Relaxed point defects in Zr4O5N2 (I4cm)

Each is one defect in a periodic cell, named by the atoms that it adds and removes. Nearby atoms may have rearranged, and its site needn't be the most stable one. Unless it was free, the lattice is the bulk crystal's, which may come from another functional.

Zr in place of one N atom (N15O40Zr33, charge +3, atomic moments summing to 1.5 μB), loosely relaxed in r2SCAN:
88
Lattice="0 0 10.0893 10.2102 0 0 0 10.2102 0" pbc="T T T"
Zr 10.204 0.023 0.045
Zr 5.13 5.097 0.045
Zr 2.776 2.331 0.251
Zr 7.872 2.765 0.258
Zr 2.384 7.488 0.255
Zr 7.437 7.879 0.251
Zr 5.116 0.009 0.365
Zr 10.171 5.064 0.705
N 3.701 8.804 1.147
N 6.501 1.395 1.155
N 1.427 3.677 1.208
N 8.783 6.531 1.208
O 1.426 1.06 1.29
O 9.17 1.394 1.289
O 4.056 3.683 1.271
O 6.5 4.064 1.288
O 3.733 6.153 1.266
O 6.167 6.53 1.291
O 1.05 8.836 1.266
O 8.789 9.16 1.27
O 3.877 1.232 1.824
O 1.262 6.366 1.8
O 6.338 8.981 1.824
O 8.948 3.841 1.929
Zr 7.707 0.308 2.54
Zr 5.415 2.6 2.54
Zr 2.688 4.785 2.525
Zr 4.803 7.608 2.549
Zr 9.892 7.792 2.525
Zr 2.504 9.907 2.549
Zr 0.342 2.438 2.555
Zr 7.544 5.445 2.555
O 3.948 3.582 3.836
O 3.566 6.294 3.837
O 1.191 8.668 3.837
O 8.689 9.052 3.835
O 1.549 1.181 3.861
O 9.042 1.553 3.859
N 1.193 3.948 3.937
O 6.659 3.936 3.859
N 9.054 6.297 3.938
O 6.288 6.654 3.861
N 6.27 1.163 3.982
N 3.971 9.074 3.964
Zr 0.001 0.031 4.995
Zr 5.137 5.105 4.995
Zr 0.027 5.131 5.099
Zr 7.48 2.373 5.257
Zr 2.377 2.743 5.311
Zr 7.85 7.48 5.311
Zr 2.75 7.854 5.27
Zr 5.11 0.003 5.378
N 3.73 1.385 6.19
N 6.491 8.833 6.19
O 8.809 1.098 6.309
O 1.064 1.398 6.32
O 6.205 3.702 6.309
N 8.955 3.849 6.302
O 3.793 4.023 6.278
O 6.503 6.168 6.319
N 1.342 6.447 6.324
O 4.099 6.534 6.258
O 9.129 8.896 6.278
O 1.43 9.204 6.258
O 6.366 1.259 6.863
O 3.86 8.964 6.859
O 1.404 3.766 7.043
O 8.872 6.508 7.044
Zr 2.912 5.388 7.538
Zr 0.285 8.016 7.538
Zr 2.547 0.295 7.583
Zr 9.91 2.333 7.585
Zr 4.848 2.569 7.59
Zr 7.439 4.804 7.585
Zr 5.401 7.651 7.583
Zr 7.676 9.952 7.59
Zr 0.104 5.208 7.851
O 8.641 1.245 8.899
O 1.169 1.45 8.901
O 6.351 3.534 8.899
O 3.704 3.949 8.889
O 6.555 6.273 8.902
O 3.837 6.71 8.877
O 9.056 8.807 8.889
O 1.606 8.941 8.877
N 3.987 1.135 8.998
N 6.241 9.09 8.998
N 9.128 4.022 9.126

Zr in place of one N atom (N15O40Zr33, charge +5, atomic moments summing to 1.6 μB), relaxed in r2SCAN:
88
Lattice="0 0 10.0893 10.2102 0 0 0 10.2102 0" pbc="T T T"
Zr 0.009 0.106 0.046
Zr 5.091 5.101 0.044
Zr 2.756 2.365 0.246
Zr 2.394 7.469 0.247
Zr 7.382 7.872 0.24
Zr 7.849 2.779 0.253
Zr 0 5.08 0.315
Zr 5.064 0.04 0.387
N 8.799 6.488 1.022
N 1.393 3.742 1.14
N 6.499 1.391 1.165
N 3.711 8.833 1.163
O 8.769 9.159 1.242
O 1.401 1.104 1.295
O 9.143 1.406 1.31
O 4.029 3.716 1.284
O 6.477 4.043 1.286
O 3.72 6.173 1.3
O 6.174 6.507 1.273
O 1.068 8.886 1.252
O 3.858 1.26 1.823
O 8.965 3.887 1.786
O 1.24 6.38 1.751
O 6.348 8.962 1.863
Zr 9.898 7.7 2.282
Zr 7.677 0.312 2.539
Zr 0.291 2.56 2.492
Zr 5.397 2.62 2.544
Zr 2.601 4.83 2.518
Zr 7.617 5.374 2.495
Zr 4.808 7.603 2.498
Zr 2.524 9.941 2.516
O 1.517 1.255 3.833
O 3.901 3.604 3.849
O 6.201 6.505 3.812
O 1.387 8.617 3.82
O 8.971 1.683 3.854
O 6.635 3.885 3.861
O 3.553 6.326 3.867
N 9.084 6.291 3.876
N 6.23 1.123 3.966
N 1.112 3.994 3.954
N 4.066 9.082 3.953
O 8.855 9.102 4.03
Zr 0.008 0.393 4.974
Zr 5.077 5.011 5.048
Zr 7.478 7.382 5.149
Zr 10.208 7.723 5.094
Zr 2.98 7.839 5.192
Zr 7.408 2.361 5.278
Zr 2.378 2.796 5.28
Zr 5.11 0.045 5.401
Zr 10.169 4.917 5.391
N 3.7 1.383 6.183
N 8.761 3.723 6.231
O 1.412 6.509 6.157
O 6.128 3.702 6.338
O 3.68 4.028 6.343
N 6.574 8.868 6.258
O 8.807 0.975 6.358
O 1.101 1.497 6.357
O 6.44 6.137 6.366
O 4.034 6.457 6.359
O 0.843 9.161 6.426
O 8.991 6.732 6.658
O 3.768 8.95 6.815
O 6.303 1.294 6.9
O 1.202 3.943 6.862
Zr 2.469 0.3 7.599
Zr 9.883 2.51 7.638
Zr 4.756 2.609 7.595
Zr 7.504 4.785 7.646
Zr 2.652 5.379 7.627
Zr 5.376 7.587 7.628
Zr 7.508 10.067 7.754
Zr 0.258 7.707 7.921
O 8.978 8.782 8.788
O 8.631 1.275 8.932
O 1.137 1.519 8.909
O 6.28 3.595 8.895
O 3.552 3.945 8.896
O 6.627 6.333 8.885
O 3.911 6.648 8.915
O 1.609 8.997 8.919
N 3.916 1.126 8.99
N 9.049 4.012 8.981
N 1.163 6.213 8.99
N 6.151 9.098 9.033

Zr in place of one N atom (N15O40Zr33, charge +7), loosely relaxed in r2SCAN:
88
Lattice="0 0 10.0893 10.2102 0 0 0 10.2102 0" pbc="T T T"
Zr 0.005 0.06 0.013
Zr 5.119 5.145 0.018
Zr 2.838 2.43 0.226
Zr 7.867 2.809 0.213
Zr 7.456 7.993 0.221
Zr 2.394 7.481 0.335
Zr 5.132 0.065 0.367
Zr 0.017 5.135 0.381
N 3.737 8.887 1.134
O 1.511 1.034 1.168
N 6.527 1.471 1.178
N 1.434 3.747 1.172
N 8.821 6.576 1.172
O 6.111 6.65 1.169
O 9.206 1.437 1.286
O 4.073 3.78 1.308
O 6.51 4.146 1.293
O 3.709 6.214 1.348
O 8.854 9.211 1.295
O 1.098 8.844 1.369
O 3.897 1.311 1.843
O 6.373 9.053 1.818
O 8.976 3.895 1.854
O 1.24 6.372 1.885
Zr 0.488 2.349 2.355
Zr 7.404 5.638 2.384
Zr 7.693 0.338 2.526
Zr 4.836 7.697 2.524
Zr 9.944 7.751 2.532
Zr 5.406 2.649 2.559
Zr 2.635 4.859 2.552
Zr 2.571 9.974 2.561
O 1.557 1.261 3.797
O 6.314 6.729 3.806
O 9.042 1.719 3.858
O 3.896 3.634 3.883
O 6.838 3.956 3.854
Zr 9.021 3.965 3.946
O 3.584 6.359 3.906
O 8.71 9.05 3.862
N 4.031 9.129 3.937
N 6.236 1.168 4.01
N 0.963 4.025 4.047
N 9.101 6.102 4.043
O 1.255 8.787 4.13
Zr 10.13 0.148 4.98
Zr 5.128 5.184 5.122
Zr 2.901 7.873 5.147
Zr 2.394 2.789 5.298
Zr 7.945 7.535 5.308
Zr 5.083 0.022 5.428
Zr 7.291 2.252 5.455
Zr 0.234 5.332 5.772
N 8.878 3.789 6.073
N 3.743 1.47 6.213
N 6.56 8.862 6.213
O 8.788 1.124 6.343
O 1.109 1.226 6.34
O 6.582 6.214 6.286
O 9.444 8.885 6.348
O 6.177 3.758 6.354
O 3.712 4.121 6.356
O 4.097 6.53 6.376
O 1.49 6.815 6.404
O 3.679 9.006 6.766
O 1.296 3.953 6.897
O 9.044 6.398 6.938
O 6.311 1.25 6.978
Zr 9.965 2.503 7.628
Zr 4.821 2.688 7.607
Zr 7.601 4.856 7.618
Zr 5.465 7.635 7.61
Zr 7.726 9.966 7.621
Zr 2.61 0.402 7.695
Zr 2.773 5.481 7.727
Zr 0.197 7.722 7.896
O 6.677 6.36 8.845
O 1.459 9.12 8.79
O 8.746 1.228 8.912
O 1.25 1.685 8.88
O 6.334 3.635 8.918
O 3.628 4.01 8.922
O 8.97 8.728 8.937
N 4.009 1.207 9.003
N 9.117 4.01 8.98
O 3.951 6.711 8.951
N 6.229 9.15 8.995
N 1.171 6.254 9.063

Zr in place of one N atom (N15O40Zr33, charge -1), loosely relaxed in r2SCAN:
88
Lattice="0 0 10.0893 10.2102 0 0 0 10.2102 0" pbc="T T T"
Zr 5.125 5.09 0.018
Zr 2.783 2.332 0.243
Zr 2.344 7.43 0.235
Zr 7.413 7.88 0.24
Zr 7.876 2.786 0.256
Zr 5.097 0.001 0.354
Zr 10.18 5.057 0.639
N 3.698 8.79 1.136
N 6.477 1.386 1.157
N 1.426 3.667 1.211
N 8.767 6.523 1.187
O 1.044 8.809 1.24
O 8.785 9.167 1.242
O 1.419 1.039 1.255
O 9.165 1.397 1.265
O 4.061 3.685 1.279
O 6.492 4.063 1.299
O 3.715 6.138 1.271
O 6.145 6.515 1.294
O 3.864 1.227 1.844
O 1.248 6.346 1.819
O 6.334 8.972 1.84
O 8.942 3.839 1.949
Zr 7.726 0.317 2.509
Zr 0.337 2.423 2.529
Zr 5.417 2.588 2.541
Zr 2.666 4.77 2.529
Zr 7.562 5.445 2.547
Zr 4.784 7.608 2.542
Zr 9.875 7.794 2.493
Zr 2.474 9.884 2.514
O 1.548 1.17 3.829
O 9.043 1.551 3.837
O 3.939 3.562 3.833
O 3.577 6.269 3.835
O 1.171 8.661 3.81
O 8.674 9.054 3.803
N 1.186 3.946 3.93
O 6.645 3.942 3.861
N 9.048 6.296 3.918
O 6.283 6.652 3.857
N 6.261 1.161 3.986
N 3.965 9.067 3.955
Zr 10.207 0.03 5.008
Zr 5.141 5.107 5.015
Zr 0.031 5.147 5.144
Zr 7.474 2.385 5.274
Zr 2.378 2.769 5.303
Zr 7.848 7.455 5.305
Zr 2.734 7.826 5.293
Zr 5.095 10.205 5.398
N 3.706 1.377 6.194
N 6.495 8.832 6.186
O 9.125 8.869 6.219
O 1.465 9.212 6.202
O 8.763 1.09 6.259
O 1.047 1.428 6.256
O 6.213 3.691 6.318
N 8.958 3.822 6.3
O 3.812 4.02 6.272
O 6.483 6.158 6.321
N 1.347 6.468 6.298
O 4.094 6.541 6.257
O 6.355 1.244 6.876
O 3.856 8.967 6.872
O 1.42 3.771 6.969
O 8.857 6.511 6.962
Zr 2.411 0.306 7.59
Zr 9.911 2.294 7.609
Zr 4.839 2.539 7.589
Zr 7.502 4.801 7.598
Zr 2.873 5.37 7.556
Zr 5.4 7.668 7.575
Zr 0.268 8.061 7.574
Zr 7.777 9.937 7.595
Zr 0.094 5.196 7.873
O 8.533 1.235 8.936
O 1.249 1.638 8.933
O 6.298 3.554 8.92
O 3.682 3.921 8.896
O 6.568 6.288 8.909
O 3.861 6.673 8.888
O 8.939 8.625 8.923
O 1.706 8.931 8.908
N 3.991 1.127 9.003
N 6.216 9.093 8.998
N 9.077 3.985 9.13
Zr 10.208 0.008 9.969

Zr in place of one N atom (N15O40Zr33, charge -3), loosely relaxed in r2SCAN:
88
Lattice="0 0 10.0893 10.2102 0 0 0 10.2102 0" pbc="T T T"
Zr 2.787 2.316 0.245
Zr 2.311 7.416 0.221
Zr 7.421 7.892 0.245
Zr 7.894 2.789 0.27
Zr 5.096 10.2 0.343
Zr 10.185 5.081 0.623
N 3.693 8.799 1.137
N 6.482 1.377 1.155
N 1.428 3.662 1.208
N 8.767 6.533 1.21
O 1.411 1.036 1.268
O 9.166 1.399 1.278
O 4.069 3.687 1.259
O 6.503 4.061 1.278
O 3.708 6.145 1.258
O 6.142 6.516 1.268
O 1.039 8.813 1.258
O 8.791 9.176 1.259
O 1.241 6.346 1.843
O 3.865 1.229 1.855
O 6.334 8.971 1.855
O 8.951 3.846 1.955
Zr 7.714 0.319 2.514
Zr 0.34 2.441 2.529
Zr 5.424 2.608 2.514
Zr 2.68 4.77 2.503
Zr 7.546 5.445 2.53
Zr 4.774 7.591 2.516
Zr 9.875 7.786 2.504
Zr 2.485 9.878 2.515
O 1.546 1.173 3.836
O 9.046 1.544 3.846
O 3.942 3.559 3.814
O 6.648 3.941 3.846
O 3.57 6.264 3.825
O 6.277 6.652 3.836
O 1.16 8.674 3.825
O 8.664 9.048 3.814
N 1.18 3.951 3.927
N 9.055 6.285 3.928
N 6.258 1.153 3.986
N 3.963 9.068 3.957
Zr 0.001 0.034 5.017
Zr 5.138 5.106 5.015
Zr 0.037 5.143 5.187
Zr 7.472 2.367 5.272
Zr 2.357 2.771 5.297
Zr 7.876 7.462 5.297
Zr 2.731 7.836 5.305
Zr 5.088 10.193 5.431
N 3.703 1.388 6.198
O 3.773 4.021 6.228
O 4.118 6.572 6.212
N 6.493 8.808 6.198
O 9.125 8.877 6.227
O 1.467 9.224 6.211
O 8.759 1.083 6.267
O 1.038 1.433 6.262
O 6.188 3.653 6.269
N 8.922 3.818 6.312
O 6.537 6.143 6.262
N 1.373 6.478 6.311
O 6.344 1.239 6.877
O 1.397 3.788 6.948
O 8.893 6.502 6.948
O 3.861 8.966 6.875
Zr 2.44 0.314 7.592
Zr 9.893 2.296 7.614
Zr 4.822 2.624 7.597
Zr 7.4 4.789 7.613
Zr 2.968 5.372 7.591
Zr 5.42 7.546 7.593
Zr 0.266 8.074 7.593
Zr 7.731 9.927 7.598
Zr 0.111 5.216 7.892
O 8.538 1.229 8.942
O 1.239 1.639 8.936
O 6.335 3.434 8.94
O 3.546 3.831 8.928
O 6.745 6.344 8.936
O 3.849 6.803 8.923
O 8.937 8.649 8.929
O 1.697 8.953 8.923
N 3.991 1.11 9.002
N 6.217 9.097 9.002
N 9.089 3.982 9.118
Zr 0 0.01 9.972
Zr 5.115 5.106 9.973

Zr in place of one N atom (N15O40Zr33, charge +2, atomic moments summing to 0.7 μB), loosely relaxed in r2SCAN:
88
Lattice="0 0 10.0893 10.2102 0 0 0 10.2102 0" pbc="T T T"
Zr 10.2 0.023 0.038
Zr 5.13 5.093 0.038
Zr 2.773 2.33 0.25
Zr 7.876 2.77 0.257
Zr 2.373 7.477 0.255
Zr 7.437 7.877 0.25
Zr 5.116 0.01 0.365
Zr 10.161 5.054 0.659
N 3.702 8.805 1.143
N 6.494 1.388 1.161
N 1.422 3.674 1.194
N 8.781 6.526 1.194
O 1.424 1.058 1.291
O 9.171 1.39 1.294
O 4.054 3.682 1.272
O 6.496 4.065 1.293
O 3.727 6.152 1.261
O 6.165 6.528 1.292
O 1.049 8.83 1.261
O 8.789 9.158 1.272
O 3.875 1.233 1.827
O 1.258 6.361 1.796
O 6.339 8.978 1.827
O 8.94 3.834 1.944
Zr 7.708 0.311 2.541
Zr 5.418 2.602 2.542
Zr 2.677 4.783 2.523
Zr 4.801 7.607 2.546
Zr 9.889 7.78 2.523
Zr 2.503 9.905 2.546
Zr 0.34 2.447 2.557
Zr 7.554 5.444 2.558
O 3.954 3.586 3.835
O 3.566 6.295 3.828
O 1.191 8.67 3.828
O 8.693 9.058 3.835
O 1.547 1.179 3.862
O 9.044 1.556 3.862
N 1.201 3.944 3.932
O 6.662 3.938 3.862
N 9.051 6.305 3.932
O 6.285 6.652 3.863
N 6.272 1.166 3.987
N 3.976 9.08 3.958
Zr 0.002 0.032 4.999
Zr 5.138 5.106 4.999
Zr 0.04 5.144 5.118
Zr 7.485 2.379 5.266
Zr 2.369 2.752 5.317
Zr 7.859 7.473 5.317
Zr 2.744 7.848 5.268
Zr 5.11 0.004 5.38
N 3.73 1.389 6.187
N 6.495 8.834 6.187
O 8.806 1.1 6.312
O 1.059 1.4 6.323
O 6.206 3.699 6.312
N 8.959 3.852 6.306
O 3.79 4.032 6.278
O 6.506 6.163 6.323
N 1.354 6.458 6.29
O 4.105 6.544 6.251
O 9.138 8.894 6.279
O 1.439 9.209 6.251
O 6.365 1.258 6.875
O 3.866 8.97 6.865
O 1.412 3.761 7.039
O 8.868 6.516 7.039
Zr 2.899 5.41 7.544
Zr 0.307 8.003 7.544
Zr 2.544 0.301 7.579
Zr 9.901 2.353 7.597
Zr 4.843 2.58 7.59
Zr 7.46 4.795 7.597
Zr 5.407 7.648 7.579
Zr 7.686 9.947 7.59
Zr 0.101 5.204 7.855
O 8.649 1.213 8.912
O 1.174 1.457 8.907
O 6.319 3.542 8.913
O 3.689 3.953 8.891
O 6.563 6.278 8.908
O 3.85 6.713 8.877
O 9.059 8.792 8.891
O 1.61 8.954 8.877
N 3.988 1.138 8.997
N 6.244 9.092 8.997
N 9.091 3.985 9.124

Zr in place of one N atom (N15O40Zr33, charge +4, atomic moments summing to 0.8 μB), loosely relaxed in r2SCAN:
88
Lattice="0 0 10.0893 10.2102 0 0 0 10.2102 0" pbc="T T T"
Zr 0.01 0.092 0.033
Zr 5.088 5.104 0.04
Zr 7.853 2.78 0.245
Zr 7.368 7.861 0.246
Zr 2.759 2.366 0.252
Zr 10.206 5.082 0.316
Zr 2.378 7.475 0.26
Zr 5.069 0.039 0.393
N 8.79 6.485 1.02
N 1.391 3.742 1.143
N 6.502 1.392 1.164
N 3.702 8.836 1.169
O 8.758 9.159 1.219
O 1.403 1.104 1.293
O 9.149 1.404 1.298
O 4.028 3.72 1.29
O 6.475 4.043 1.276
O 3.709 6.176 1.304
O 6.158 6.513 1.281
O 1.049 8.885 1.259
O 3.862 1.262 1.825
O 8.963 3.883 1.787
O 1.225 6.385 1.764
O 6.335 8.96 1.87
Zr 9.87 7.706 2.312
Zr 7.691 0.306 2.546
Zr 0.29 2.553 2.502
Zr 5.404 2.62 2.541
Zr 2.591 4.839 2.532
Zr 7.616 5.373 2.498
Zr 4.779 7.605 2.515
Zr 2.511 9.946 2.522
O 1.542 1.265 3.828
O 8.98 1.662 3.846
O 6.161 6.487 3.812
O 1.34 8.665 3.812
O 3.902 3.613 3.853
O 6.641 3.873 3.856
N 9.046 6.287 3.871
O 3.497 6.353 3.877
N 6.232 1.12 3.964
N 1.113 4.005 3.953
N 4.043 9.091 3.973
O 8.79 9.071 3.987
Zr 0.05 0.305 4.958
Zr 5.059 5.012 5.054
Zr 7.46 7.37 5.126
Zr 10.175 7.738 5.122
Zr 2.928 7.885 5.239
Zr 7.433 2.35 5.268
Zr 2.356 2.795 5.286
Zr 5.117 0.048 5.405
Zr 10.169 4.959 5.387
N 3.709 1.392 6.185
N 8.763 3.712 6.231
O 1.4 6.495 6.176
O 8.834 0.915 6.347
O 6.129 3.703 6.323
O 3.676 4.031 6.348
N 6.584 8.866 6.255
O 1.106 1.481 6.359
O 6.42 6.138 6.367
O 4.014 6.475 6.356
O 1.059 9.125 6.404
O 8.969 6.69 6.675
O 3.816 8.968 6.84
O 6.322 1.301 6.894
O 1.205 3.931 6.866
Zr 2.475 0.303 7.595
Zr 9.889 2.502 7.617
Zr 4.768 2.615 7.594
Zr 7.524 4.794 7.625
Zr 2.645 5.382 7.626
Zr 5.377 7.591 7.627
Zr 7.524 10.062 7.747
Zr 0.306 7.708 7.887
O 9.023 8.815 8.747
O 8.625 1.289 8.92
O 1.142 1.518 8.907
O 6.287 3.605 8.885
O 3.559 3.948 8.9
O 6.627 6.335 8.889
O 3.912 6.65 8.919
O 1.621 9.015 8.942
N 3.934 1.138 8.997
N 9.057 4.015 8.978
N 1.166 6.213 8.994
N 6.16 9.097 9.037

Zr in place of one N atom (N15O40Zr33, charge +6, atomic moments summing to 0.8 μB), loosely relaxed in r2SCAN:
88
Lattice="0 0 10.0893 10.2102 0 0 0 10.2102 0" pbc="T T T"
Zr 0.009 0.057 0.017
Zr 5.114 5.149 0.021
Zr 2.839 2.428 0.229
Zr 7.877 2.82 0.229
Zr 7.459 7.996 0.223
Zr 2.393 7.48 0.331
Zr 5.135 0.068 0.37
Zr 0.016 5.136 0.378
N 3.738 8.888 1.127
O 1.511 1.039 1.176
N 6.53 1.475 1.176
N 1.438 3.749 1.156
N 8.824 6.58 1.152
O 6.115 6.652 1.172
O 9.209 1.442 1.288
O 4.076 3.777 1.31
O 6.513 4.152 1.293
O 3.706 6.214 1.343
O 8.851 9.215 1.299
O 1.099 8.842 1.361
O 3.899 1.309 1.845
O 8.989 3.911 1.84
O 6.372 9.056 1.819
O 1.24 6.372 1.889
Zr 0.489 2.371 2.368
Zr 7.424 5.643 2.394
Zr 7.701 0.348 2.528
Zr 4.834 7.694 2.52
Zr 9.934 7.74 2.545
Zr 5.418 2.659 2.562
Zr 2.623 4.848 2.565
Zr 2.565 9.97 2.559
O 1.548 1.245 3.801
O 6.295 6.719 3.807
O 9.034 1.705 3.858
O 3.92 3.639 3.887
O 6.818 3.952 3.857
O 3.589 6.359 3.895
N 4.027 9.13 3.931
O 8.707 9.07 3.867
N 6.233 1.165 4.007
N 1.025 3.992 4.012
Zr 9.042 3.989 3.981
N 9.069 6.167 4.003
O 1.251 8.786 4.115
Zr 10.129 0.15 4.974
Zr 5.137 5.179 5.109
Zr 2.888 7.856 5.144
Zr 2.393 2.795 5.293
Zr 7.957 7.533 5.303
Zr 5.079 0.018 5.422
Zr 7.293 2.253 5.448
Zr 0.191 5.28 5.791
N 8.863 3.771 6.105
N 3.746 1.465 6.213
N 6.555 8.864 6.212
O 8.789 1.121 6.343
O 1.109 1.222 6.344
O 6.585 6.212 6.286
O 9.436 8.889 6.347
O 6.176 3.758 6.357
O 3.715 4.119 6.354
O 4.101 6.527 6.367
O 1.5 6.856 6.406
O 3.679 9.004 6.763
O 1.313 3.931 6.924
O 6.314 1.253 6.976
O 9.027 6.408 6.966
Zr 9.963 2.494 7.637
Zr 4.819 2.69 7.605
Zr 7.595 4.854 7.627
Zr 5.463 7.633 7.602
Zr 7.728 9.964 7.618
Zr 2.611 0.397 7.69
Zr 2.758 5.483 7.71
Zr 0.204 7.709 7.88
O 6.668 6.36 8.847
O 1.459 9.12 8.788
O 8.745 1.226 8.916
O 1.25 1.675 8.887
O 6.33 3.636 8.922
O 3.628 4.012 8.921
O 3.947 6.711 8.942
O 8.973 8.733 8.936
N 4.009 1.205 9.003
N 9.118 4.009 8.984
N 6.228 9.149 8.994
N 1.173 6.254 9.063

Zr in place of one N atom (N15O40Zr33, charge -2, atomic moments summing to 0.6 μB), loosely relaxed in r2SCAN:
88
Lattice="0 0 10.0893 10.2102 0 0 0 10.2102 0" pbc="T T T"
Zr 2.785 2.318 0.245
Zr 7.42 7.89 0.245
Zr 5.102 -0.001 0.345
Zr 7.885 2.783 0.264
Zr 2.337 7.442 0.252
Zr 10.171 5.062 0.642
N 3.698 8.802 1.142
N 6.482 1.378 1.156
N 1.421 3.668 1.204
N 8.772 6.526 1.198
O 1.412 1.038 1.268
O 9.166 1.396 1.274
O 4.063 3.689 1.263
O 6.499 4.061 1.277
O 3.705 6.147 1.255
O 6.143 6.516 1.272
O 1.043 8.811 1.252
O 8.793 9.17 1.258
O 1.242 6.347 1.833
O 3.866 1.23 1.852
O 6.334 8.972 1.851
O 8.944 3.84 1.954
Zr 7.714 0.317 2.516
Zr 0.338 2.431 2.53
Zr 5.421 2.605 2.519
Zr 2.678 4.77 2.509
Zr 7.54 5.444 2.53
Zr 4.785 7.594 2.526
Zr 9.874 7.787 2.504
Zr 2.485 9.89 2.524
O 1.55 1.176 3.837
O 9.049 1.542 3.845
O 3.94 3.558 3.819
O 6.644 3.946 3.848
O 3.575 6.265 3.822
O 6.28 6.655 3.84
O 1.161 8.676 3.819
O 8.661 9.045 3.815
N 1.181 3.948 3.926
N 9.051 6.287 3.923
N 6.259 1.156 3.985
N 3.965 9.069 3.954
Zr 10.209 0.032 5.014
Zr 5.135 5.104 5.011
Zr 0.033 5.141 5.169
Zr 7.473 2.371 5.273
Zr 2.357 2.768 5.296
Zr 7.87 7.459 5.295
Zr 2.733 7.835 5.299
Zr 5.094 10.199 5.424
N 3.704 1.388 6.198
O 3.771 4.022 6.236
O 4.117 6.572 6.216
N 6.497 8.813 6.197
O 9.13 8.866 6.228
O 1.471 9.222 6.207
O 8.759 1.079 6.265
O 1.041 1.432 6.264
O 6.183 3.659 6.275
N 8.925 3.819 6.308
O 6.526 6.149 6.275
N 1.368 6.473 6.298
O 6.346 1.239 6.877
O 3.865 8.97 6.873
O 1.392 3.784 6.965
O 8.889 6.494 6.964
Zr 2.442 0.315 7.592
Zr 9.892 2.287 7.615
Zr 4.819 2.606 7.594
Zr 7.402 4.788 7.612
Zr 2.966 5.385 7.588
Zr 5.419 7.579 7.588
Zr 0.284 8.079 7.583
Zr 7.741 9.926 7.597
Zr 0.107 5.208 7.87
O 8.538 1.223 8.941
O 1.237 1.633 8.936
O 6.324 3.447 8.937
O 3.551 3.855 8.925
O 6.718 6.338 8.931
O 3.85 6.786 8.919
O 8.956 8.634 8.929
O 1.7 8.948 8.92
N 3.989 1.115 9.003
N 6.22 9.096 9.001
N 9.09 3.979 9.116
Zr 10.207 0.01 9.976
Zr 5.116 5.1 9.992
